Relaxed structures from a DFT study of the basal ⟨a⟩ edge dislocation in Co (P63/mmc)

They can include metastable forms and reference structures, such as a clean host or a free molecule. Learned potentials proposed many of the starting structures, and made any amorphous part.

A clean dipole's atoms and cell (Co372, net moment 617.5 μB), relaxed in RPBE:
372
Lattice="39.154 0 0 0.0576 24.4973 2.1788 0 0 4.3575" pbc="T T T"
Co 9.33 5.3 0.511
Co 12.012 5.298 0.521
Co 3.917 5.213 0.645
Co 6.628 5.302 0.567
Co 14.728 5.277 0.59
Co 38.028 0.943 0.745
Co 19.835 1.011 0.736
Co 1.481 1.072 0.725
Co 17.22 1.142 0.712
Co 4.094 1.192 0.7
Co 14.605 1.241 0.686
Co 6.707 1.269 0.679
Co 9.337 1.293 0.671
Co 11.979 1.286 0.673
Co 25.145 4.843 0.705
Co 27.689 4.795 0.707
Co 30.23 4.786 0.708
Co 32.772 4.816 0.707
Co 22.595 4.923 0.701
Co 35.316 4.88 0.705
Co 20.026 5.031 0.689
Co 37.869 4.974 0.7
Co 1.292 5.088 0.685
Co 17.418 5.158 0.659
Co 27.637 0.74 0.785
Co 30.239 0.731 0.788
Co 25.039 0.79 0.771
Co 32.837 0.76 0.777
Co 35.43 0.832 0.761
Co 22.442 0.884 0.754
Co 5.812 9.441 0.846
Co 8.231 9.461 0.908
Co 10.639 9.45 0.927
Co 13.047 9.457 0.892
Co 8.006 3.304 1.236
Co 10.664 3.298 1.217
Co 13.321 3.295 1.249
Co 2.726 3.153 1.347
Co 15.964 3.228 1.307
Co 5.362 3.271 1.291
Co 24.177 15.11 1.349
Co 26.372 2.786 1.438
Co 28.947 2.755 1.442
Co 31.521 2.766 1.441
Co 34.094 2.817 1.434
Co 23.795 2.856 1.425
Co 36.671 2.904 1.418
Co 0.11 3.02 1.391
Co 21.208 2.961 1.401
Co 18.598 3.093 1.361
Co 28.973 6.824 1.402
Co 31.478 6.835 1.404
Co 23.97 6.915 1.414
Co 26.47 6.853 1.405
Co 33.982 6.881 1.41
Co 21.482 7.01 1.431
Co 36.48 6.959 1.421
Co 38.962 7.065 1.441
Co 26.544 10.948 1.362
Co 28.995 10.925 1.351
Co 31.445 10.931 1.356
Co 24.09 11.013 1.393
Co 33.9 10.975 1.378
Co 21.641 11.121 1.435
Co 36.355 11.063 1.416
Co 21.746 15.247 1.417
Co 36.266 15.179 1.394
Co 38.702 15.318 1.443
Co 19.021 7.133 1.466
Co 2.258 7.194 1.485
Co 16.604 7.281 1.549
Co 38.802 11.185 1.456
Co 2.089 11.319 1.498
Co 19.2 11.258 1.481
Co 4.531 11.439 1.544
Co 16.761 11.393 1.528
Co 1.999 15.443 1.475
Co 19.306 15.387 1.46
Co 4.465 15.542 1.498
Co 16.85 15.503 1.489
Co 6.942 15.607 1.517
Co 9.422 15.636 1.528
Co 11.901 15.628 1.526
Co 14.379 15.584 1.511
Co 4.663 7.339 1.588
Co 6.982 11.509 1.591
Co 9.427 11.522 1.621
Co 11.867 11.519 1.615
Co 14.314 11.485 1.577
Co 7.042 7.399 1.733
Co 14.222 7.39 1.695
Co 9.433 7.362 1.805
Co 11.837 7.367 1.794
Co 29.012 17.151 2.538
Co 26.616 17.124 2.592
Co 31.414 17.129 2.564
Co 7.986 5.305 2.711
Co 10.671 5.297 2.686
Co 13.364 5.298 2.729
Co 26.558 13 2.749
Co 29 12.987 2.724
Co 31.441 12.986 2.736
Co 33.795 17.114 2.681
Co 24.238 17.159 2.732
Co 10.659 1.293 2.85
Co 2.596 5.15 2.848
Co 16.086 5.224 2.809
Co 5.265 5.271 2.788
Co 26.506 8.899 2.828
Co 28.985 8.872 2.819
Co 31.464 8.881 2.823
Co 33.944 8.927 2.838
Co 24.031 8.963 2.846
Co 33.891 13.025 2.778
Co 24.108 13.065 2.796
Co 36.338 13.121 2.825
Co 21.666 13.185 2.844
Co 36.182 17.238 2.818
Co 23.741 0.832 2.941
Co 34.134 0.79 2.948
Co 21.14 0.945 2.924
Co 36.728 0.884 2.932
Co 0.177 1.007 2.914
Co 2.787 1.135 2.892
Co 18.528 1.078 2.903
Co 5.399 1.237 2.867
Co 15.913 1.198 2.877
Co 8.019 1.286 2.852
Co 13.295 1.27 2.857
Co 26.417 4.815 2.885
Co 28.96 4.786 2.886
Co 31.501 4.796 2.886
Co 34.044 4.844 2.885
Co 23.871 4.879 2.882
Co 36.591 4.924 2.882
Co 21.314 4.974 2.875
Co 39.153 5.029 2.873
Co 18.729 5.093 2.856
Co 36.416 9.008 2.859
Co 21.567 9.063 2.872
Co 38.875 9.121 2.886
Co 19.119 9.193 2.907
Co 2.165 9.255 2.924
Co 19.227 13.324 2.89
Co 38.778 13.252 2.869
Co 2.067 13.383 2.91
Co 16.782 13.449 2.935
Co 21.841 17.308 2.85
Co 19.4 17.444 2.904
Co 38.608 17.378 2.888
Co 1.922 17.496 2.917
Co 4.414 17.589 2.932
Co 14.427 17.63 2.939
Co 16.922 17.552 2.927
Co 6.915 17.653 2.941
Co 9.42 17.683 2.945
Co 11.924 17.675 2.944
Co 1.679 21.546 2.941
Co 4.263 21.649 2.919
Co 17.14 21.607 2.932
Co 6.837 21.719 2.908
Co 11.985 21.743 2.907
Co 14.56 21.694 2.915
Co 9.41 21.752 2.905
Co 28.938 0.731 2.968
Co 31.539 0.74 2.963
Co 26.337 0.76 2.958
Co 16.686 9.338 2.962
Co 4.597 9.392 2.986
Co 14.257 9.443 3.039
Co 4.518 13.492 2.95
Co 14.33 13.535 2.973
Co 6.975 13.559 2.982
Co 9.427 13.583 2.996
Co 11.877 13.576 2.993
Co 22.36 21.349 3.011
Co 35.6 21.286 3.028
Co 38.229 21.419 2.977
Co 19.737 21.488 2.964
Co 7.024 9.462 3.059
Co 9.435 9.453 3.103
Co 11.842 9.454 3.094
Co 24.999 21.236 3.069
Co 27.648 21.21 3.12
Co 30.308 21.208 3.128
Co 32.96 21.208 3.087
Co 6.682 3.298 3.44
Co 9.335 3.3 3.399
Co 11.994 3.298 3.406
Co 27.806 15.055 3.432
Co 30.212 15.055 3.423
Co 1.414 3.085 3.55
Co 4.042 3.219 3.499
Co 17.283 3.163 3.514
Co 14.643 3.275 3.456
Co 27.77 10.932 3.533
Co 30.22 10.925 3.53
Co 32.672 10.948 3.543
Co 32.623 15.045 3.465
Co 25.391 15.067 3.489
Co 35.05 15.113 3.539
Co 25.084 2.816 3.611
Co 27.659 2.765 3.619
Co 30.234 2.756 3.621
Co 32.808 2.787 3.618
Co 22.504 2.904 3.594
Co 35.381 2.856 3.606
Co 19.906 3.024 3.562
Co 37.965 2.959 3.585
Co 27.721 6.834 3.582
Co 30.226 6.825 3.581
Co 25.219 6.88 3.587
Co 32.73 6.854 3.585
Co 35.232 6.916 3.594
Co 22.724 6.959 3.6
Co 37.724 7.009 3.608
Co 1.038 7.127 3.637
Co 20.247 7.068 3.623
Co 25.317 10.975 3.554
Co 35.128 11.014 3.575
Co 22.865 11.062 3.592
Co 37.58 11.121 3.615
Co 20.42 11.188 3.637
Co 22.962 15.174 3.565
Co 37.482 15.249 3.6
Co 20.528 15.319 3.62
Co 0.772 15.383 3.639
Co 3.054 19.581 3.643
Co 15.773 19.632 3.644
Co 5.601 19.662 3.64
Co 8.144 19.711 3.639
Co 10.685 19.723 3.64
Co 13.227 19.695 3.641
Co 23.731 23.313 3.649
Co 21.115 23.434 3.623
Co 36.856 23.37 3.634
Co 0.313 23.498 3.612
Co 2.916 23.621 3.594
Co 18.503 23.568 3.602
Co 5.51 23.715 3.578
Co 13.307 23.75 3.568
Co 15.902 23.679 3.585
Co 8.104 23.767 3.564
Co 10.706 23.777 3.558
Co 17.806 7.205 3.678
Co 3.466 7.266 3.705
Co 0.869 11.252 3.656
Co 17.981 11.328 3.683
Co 3.309 11.384 3.699
Co 15.539 11.446 3.731
Co 5.756 11.481 3.747
Co 18.08 15.449 3.655
Co 3.23 15.496 3.666
Co 15.616 15.548 3.68
Co 5.703 15.579 3.687
Co 8.182 15.626 3.702
Co 10.661 15.636 3.707
Co 13.14 15.611 3.698
Co 34.376 19.234 3.739
Co 23.555 19.288 3.716
Co 20.914 19.419 3.669
Co 37.048 19.355 3.679
Co 0.491 19.475 3.653
Co 18.33 19.537 3.651
Co 26.348 23.239 3.669
Co 28.984 23.215 3.676
Co 31.624 23.221 3.674
Co 34.244 23.268 3.659
Co 5.853 7.392 3.842
Co 15.411 7.352 3.797
Co 8.206 11.521 3.789
Co 10.647 11.521 3.802
Co 13.089 11.509 3.778
Co 26.276 19.212 3.796
Co 28.971 19.211 3.84
Co 31.655 19.203 3.816
Co 13.032 7.384 3.936
Co 8.234 7.38 3.96
Co 10.636 7.357 3.988
Co 27.811 17.141 4.733
Co 30.215 17.146 4.72
Co 25.427 17.119 4.835
Co 32.606 17.109 4.79
Co 27.78 12.99 4.911
Co 30.22 12.986 4.904
Co 32.665 12.998 4.934
Co 34.985 17.166 4.935
Co 25.268 8.926 5.015
Co 27.745 8.881 5.001
Co 30.225 8.872 4.998
Co 32.704 8.899 5.009
Co 22.797 9.008 5.037
Co 35.181 8.963 5.027
Co 25.333 13.025 4.95
Co 22.886 13.119 4.999
Co 35.115 13.066 4.981
Co 37.558 13.185 5.027
Co 20.447 13.255 5.046
Co 23.044 17.232 4.979
Co 37.389 17.31 5.04
Co 20.341 9.125 5.067
Co 37.647 9.062 5.05
Co 0.945 9.187 5.082
Co 3.382 9.326 5.13
Co 17.901 9.266 5.11
Co 0.845 13.319 5.069
Co 3.292 13.442 5.109
Co 18.006 13.391 5.091
Co 5.746 13.531 5.147
Co 15.556 13.498 5.134
Co 0.685 17.44 5.084
Co 20.626 17.379 5.062
Co 3.166 17.546 5.104
Co 18.164 17.502 5.096
Co 5.664 17.625 5.116
Co 15.676 17.595 5.112
Co 8.168 17.672 5.122
Co 10.672 17.684 5.124
Co 13.176 17.657 5.121
Co 0.38 21.485 5.136
Co 2.973 21.601 5.108
Co 18.435 21.551 5.125
Co 5.551 21.688 5.092
Co 8.123 21.741 5.085
Co 13.272 21.724 5.089
Co 15.848 21.655 5.101
Co 10.697 21.753 5.084
Co 15.471 9.402 5.179
Co 8.202 13.576 5.17
Co 10.652 13.583 5.175
Co 13.103 13.561 5.164
Co 34.281 21.235 5.236
Co 23.679 21.283 5.218
Co 21.045 21.42 5.164
Co 36.918 21.351 5.18
Co 26.321 21.214 5.276
Co 28.977 21.21 5.309
Co 31.636 21.204 5.291
Co 31.416 15.047 5.618
Co 26.6 15.052 5.635
Co 29.009 15.058 5.599
Co 33.835 15.065 5.679
Co 6.807 23.746 5.749
Co 9.404 23.777 5.738
Co 12.007 23.769 5.741
Co 38.352 19.416 5.842
Co 1.775 19.531 5.826
Co 19.617 19.481 5.837
Co 4.329 19.625 5.82
Co 17.05 19.588 5.826
Co 6.873 19.69 5.818
Co 9.414 19.722 5.818
Co 11.956 19.714 5.819
Co 14.5 19.667 5.821
Co 32.936 23.238 5.847
Co 25.038 23.269 5.84
Co 35.55 23.313 5.826
Co 22.423 23.37 5.814
Co 38.162 23.433 5.801
Co 19.808 23.502 5.79
Co 1.616 23.561 5.781
Co 17.201 23.628 5.772
Co 4.214 23.673 5.765
Co 14.604 23.72 5.755
Co 24.912 19.234 5.934
Co 35.725 19.292 5.882
Co 22.224 19.354 5.866
Co 27.663 23.223 5.853
Co 30.306 23.214 5.855
Co 27.629 19.211 6.004
Co 30.311 19.208 6.015
Co 33.013 19.204 5.96

A clean dipole's atoms and cell (Co372, net moment 617.5 μB), relaxed in RPBE:
372
Lattice="39.1539 0 0 0.0681 24.4975 2.1788 0 0 4.3575" pbc="T T T"
Co 9.435 5.295 0.511
Co 12.119 5.294 0.532
Co 4.02 5.231 0.639
Co 6.739 5.303 0.558
Co 14.84 5.257 0.607
Co 19.928 0.981 0.743
Co 38.119 0.962 0.745
Co 1.573 1.091 0.725
Co 17.313 1.115 0.72
Co 4.185 1.206 0.7
Co 14.697 1.223 0.693
Co 6.8 1.274 0.68
Co 9.434 1.291 0.674
Co 12.075 1.278 0.678
Co 25.227 4.825 0.709
Co 27.77 4.784 0.711
Co 30.312 4.783 0.712
Co 32.853 4.82 0.711
Co 22.679 4.9 0.705
Co 35.398 4.891 0.709
Co 20.115 5.004 0.695
Co 37.954 4.989 0.703
Co 1.382 5.106 0.684
Co 17.515 5.129 0.669
Co 27.728 0.73 0.791
Co 30.33 0.727 0.791
Co 25.129 0.772 0.777
Co 32.926 0.764 0.778
Co 35.519 0.845 0.762
Co 22.533 0.857 0.761
Co 5.876 9.449 0.862
Co 10.699 9.447 0.929
Co 13.109 9.45 0.886
Co 8.292 9.456 0.918
Co 8.105 3.3 1.233
Co 10.765 3.294 1.222
Co 2.821 3.173 1.343
Co 16.061 3.202 1.32
Co 5.458 3.281 1.285
Co 13.419 3.285 1.261
Co 29.034 2.748 1.446
Co 23.883 2.834 1.432
Co 26.459 2.771 1.442
Co 31.607 2.767 1.444
Co 34.18 2.826 1.436
Co 21.298 2.933 1.409
Co 36.759 2.918 1.419
Co 0.201 3.038 1.389
Co 18.692 3.062 1.372
Co 26.545 6.838 1.408
Co 29.049 6.817 1.406
Co 31.554 6.835 1.408
Co 24.044 6.895 1.415
Co 34.057 6.888 1.415
Co 21.554 6.984 1.43
Co 36.553 6.972 1.428
Co 39.032 7.082 1.449
Co 26.612 10.935 1.362
Co 29.062 10.918 1.355
Co 31.513 10.93 1.362
Co 24.159 10.992 1.389
Co 33.969 10.983 1.388
Co 21.708 11.093 1.431
Co 36.423 11.079 1.427
Co 21.812 15.214 1.41
Co 36.331 15.2 1.41
Co 19.087 7.104 1.46
Co 2.321 7.215 1.5
Co 16.662 7.249 1.534
Co 19.266 11.227 1.476
Co 38.869 11.205 1.467
Co 2.156 11.339 1.51
Co 16.828 11.366 1.523
Co 38.771 15.338 1.454
Co 19.374 15.358 1.457
Co 2.071 15.459 1.483
Co 16.921 15.48 1.489
Co 4.539 15.553 1.506
Co 7.017 15.612 1.523
Co 9.497 15.634 1.532
Co 11.976 15.619 1.528
Co 14.453 15.568 1.512
Co 4.719 7.358 1.615
Co 4.599 11.453 1.556
Co 7.05 11.512 1.602
Co 9.494 11.519 1.627
Co 11.934 11.512 1.615
Co 14.383 11.468 1.572
Co 14.277 7.378 1.674
Co 7.098 7.391 1.756
Co 9.493 7.356 1.813
Co 11.895 7.368 1.788
Co 29.073 17.145 2.541
Co 26.673 17.125 2.578
Co 31.471 17.114 2.583
Co 8.093 5.3 2.706
Co 10.775 5.293 2.691
Co 13.475 5.289 2.744
Co 26.625 12.989 2.745
Co 29.066 12.98 2.727
Co 31.509 12.983 2.746
Co 24.293 17.133 2.706
Co 33.851 17.123 2.715
Co 2.691 5.168 2.845
Co 16.191 5.196 2.823
Co 5.375 5.283 2.778
Co 24.102 8.942 2.846
Co 26.578 8.885 2.829
Co 29.057 8.865 2.822
Co 31.537 8.881 2.829
Co 34.015 8.934 2.846
Co 24.176 13.042 2.79
Co 33.959 13.033 2.791
Co 36.404 13.139 2.838
Co 21.732 13.154 2.839
Co 21.903 17.274 2.837
Co 36.243 17.261 2.841
Co 23.831 0.809 2.948
Co 34.222 0.799 2.949
Co 21.231 0.915 2.931
Co 36.818 0.9 2.933
Co 0.268 1.026 2.914
Co 18.621 1.048 2.911
Co 2.879 1.152 2.891
Co 5.491 1.247 2.867
Co 16.005 1.175 2.885
Co 8.114 1.287 2.855
Co 10.756 1.288 2.854
Co 13.389 1.257 2.863
Co 26.499 4.8 2.889
Co 29.041 4.778 2.89
Co 31.583 4.797 2.89
Co 21.4 4.949 2.88
Co 23.954 4.859 2.886
Co 34.125 4.852 2.889
Co 36.674 4.937 2.885
Co 0.087 5.046 2.874
Co 18.821 5.065 2.864
Co 21.636 9.036 2.87
Co 36.486 9.023 2.867
Co 38.942 9.14 2.895
Co 19.185 9.163 2.903
Co 2.23 9.276 2.936
Co 19.294 13.294 2.885
Co 38.845 13.273 2.881
Co 2.135 13.401 2.921
Co 16.851 13.424 2.931
Co 19.471 17.416 2.901
Co 38.679 17.397 2.9
Co 1.999 17.511 2.924
Co 16.999 17.53 2.927
Co 4.493 17.599 2.938
Co 14.506 17.615 2.941
Co 6.996 17.657 2.946
Co 9.5 17.681 2.949
Co 12.005 17.666 2.948
Co 1.777 21.563 2.94
Co 17.237 21.583 2.941
Co 4.358 21.661 2.92
Co 6.931 21.725 2.911
Co 12.079 21.734 2.911
Co 14.655 21.677 2.921
Co 9.504 21.75 2.909
Co 26.427 0.745 2.964
Co 29.029 0.723 2.972
Co 31.629 0.74 2.964
Co 16.75 9.308 2.954
Co 4.661 9.408 3.002
Co 14.32 9.427 3.03
Co 4.588 13.503 2.961
Co 14.399 13.519 2.971
Co 7.045 13.563 2.99
Co 9.496 13.581 3
Co 11.946 13.568 2.995
Co 22.467 21.317 3.025
Co 35.707 21.305 3.021
Co 38.331 21.44 2.972
Co 19.839 21.458 2.975
Co 9.496 9.448 3.109
Co 7.087 9.461 3.073
Co 11.903 9.451 3.092
Co 25.107 21.219 3.084
Co 27.759 21.204 3.129
Co 30.419 21.2 3.127
Co 33.069 21.209 3.08
Co 6.78 3.3 3.435
Co 9.435 3.296 3.4
Co 12.094 3.293 3.415
Co 30.273 15.046 3.431
Co 27.866 15.051 3.43
Co 1.507 3.105 3.546
Co 17.38 3.133 3.526
Co 4.139 3.236 3.493
Co 14.741 3.256 3.469
Co 27.838 10.923 3.535
Co 30.287 10.92 3.535
Co 32.686 15.043 3.482
Co 25.454 15.052 3.479
Co 25.171 2.798 3.617
Co 27.746 2.754 3.624
Co 30.321 2.752 3.625
Co 32.893 2.792 3.62
Co 22.592 2.879 3.601
Co 35.468 2.868 3.608
Co 19.999 2.995 3.572
Co 38.054 2.976 3.584
Co 27.797 6.823 3.585
Co 30.301 6.822 3.585
Co 22.797 6.936 3.6
Co 25.294 6.862 3.589
Co 32.806 6.857 3.59
Co 35.307 6.927 3.6
Co 20.316 7.04 3.621
Co 37.796 7.024 3.616
Co 1.105 7.146 3.648
Co 22.933 11.037 3.588
Co 25.386 10.958 3.552
Co 32.741 10.951 3.552
Co 35.197 11.026 3.586
Co 37.647 11.139 3.626
Co 20.486 11.158 3.632
Co 23.027 15.142 3.555
Co 35.115 15.131 3.557
Co 20.595 15.287 3.615
Co 37.549 15.27 3.613
Co 0.842 15.401 3.649
Co 3.144 19.594 3.646
Co 15.863 19.612 3.649
Co 5.69 19.67 3.644
Co 8.231 19.713 3.643
Co 10.773 19.717 3.644
Co 13.316 19.682 3.645
Co 21.218 23.404 3.631
Co 36.959 23.388 3.634
Co 0.414 23.517 3.612
Co 18.605 23.539 3.608
Co 3.015 23.637 3.595
Co 5.609 23.725 3.579
Co 13.405 23.736 3.574
Co 16.001 23.658 3.591
Co 8.203 23.769 3.565
Co 10.806 23.772 3.562
Co 17.869 7.174 3.668
Co 3.525 7.288 3.727
Co 0.936 11.272 3.667
Co 18.047 11.297 3.678
Co 3.376 11.401 3.711
Co 15.607 11.424 3.726
Co 18.15 15.422 3.653
Co 3.303 15.51 3.674
Co 15.688 15.528 3.68
Co 5.777 15.587 3.694
Co 8.257 15.627 3.708
Co 10.736 15.631 3.711
Co 13.215 15.598 3.7
Co 34.498 19.248 3.728
Co 23.675 19.259 3.734
Co 21.015 19.39 3.679
Co 37.15 19.373 3.675
Co 0.585 19.492 3.654
Co 18.423 19.512 3.657
Co 26.454 23.226 3.675
Co 29.093 23.208 3.68
Co 31.73 23.22 3.676
Co 23.834 23.289 3.657
Co 34.346 23.278 3.659
Co 15.467 7.325 3.776
Co 5.825 11.489 3.759
Co 8.273 11.519 3.798
Co 10.713 11.517 3.804
Co 13.157 11.498 3.775
Co 26.399 19.205 3.813
Co 29.086 19.204 3.845
Co 31.775 19.196 3.808
Co 5.908 7.397 3.87
Co 13.088 7.383 3.922
Co 8.292 7.37 3.974
Co 10.696 7.355 3.989
Co 27.87 17.141 4.728
Co 30.275 17.135 4.73
Co 25.482 17.112 4.811
Co 32.662 17.1 4.819
Co 25.401 13.008 4.945
Co 27.847 12.983 4.91
Co 30.287 12.979 4.911
Co 32.733 13.001 4.946
Co 25.339 8.909 5.015
Co 27.818 8.87 5.003
Co 30.297 8.868 5.003
Co 32.777 8.903 5.016
Co 22.867 8.984 5.036
Co 35.252 8.974 5.035
Co 22.953 13.092 4.993
Co 35.183 13.08 4.994
Co 20.513 13.223 5.041
Co 37.624 13.205 5.038
Co 23.102 17.197 4.959
Co 35.042 17.187 4.965
Co 20.408 9.096 5.064
Co 37.716 9.078 5.059
Co 1.011 9.207 5.092
Co 17.966 9.234 5.105
Co 3.446 9.346 5.144
Co 0.912 13.339 5.08
Co 18.073 13.362 5.087
Co 3.361 13.457 5.12
Co 15.626 13.477 5.131
Co 20.693 17.348 5.055
Co 37.455 17.331 5.056
Co 0.758 17.457 5.093
Co 18.239 17.477 5.095
Co 3.244 17.559 5.11
Co 5.744 17.632 5.121
Co 13.256 17.645 5.124
Co 15.754 17.576 5.114
Co 8.248 17.674 5.127
Co 10.753 17.678 5.128
Co 0.48 21.504 5.133
Co 18.535 21.524 5.135
Co 3.069 21.616 5.108
Co 15.944 21.634 5.108
Co 5.645 21.697 5.093
Co 8.217 21.743 5.088
Co 10.792 21.747 5.088
Co 13.367 21.71 5.094
Co 15.535 9.377 5.169
Co 5.817 13.539 5.156
Co 13.172 13.549 5.164
Co 8.271 13.576 5.176
Co 10.721 13.578 5.178
Co 34.389 21.246 5.229
Co 23.786 21.257 5.233
Co 21.15 21.388 5.177
Co 37.023 21.372 5.173
Co 26.431 21.206 5.29
Co 29.089 21.204 5.313
Co 31.746 21.198 5.286
Co 26.662 15.046 5.628
Co 31.478 15.038 5.63
Co 29.069 15.052 5.602
Co 24.241 15.084 5.695
Co 33.9 15.075 5.697
Co 9.504 23.775 5.74
Co 12.106 23.759 5.746
Co 38.45 19.434 5.841
Co 1.867 19.546 5.828
Co 19.714 19.453 5.844
Co 4.417 19.636 5.824
Co 17.141 19.565 5.831
Co 6.961 19.696 5.822
Co 9.502 19.72 5.822
Co 12.044 19.704 5.823
Co 14.588 19.651 5.826
Co 33.04 23.242 5.848
Co 22.526 23.342 5.823
Co 25.142 23.25 5.847
Co 35.652 23.328 5.825
Co 19.91 23.472 5.798
Co 38.264 23.452 5.801
Co 1.716 23.58 5.782
Co 17.302 23.602 5.778
Co 4.313 23.686 5.766
Co 14.703 23.703 5.761
Co 6.905 23.752 5.75
Co 33.137 19.206 5.948
Co 22.333 19.323 5.88
Co 35.836 19.31 5.875
Co 27.771 23.213 5.858
Co 30.414 23.21 5.858
Co 25.038 19.216 5.955
Co 27.746 19.205 6.016
Co 30.427 19.2 6.013
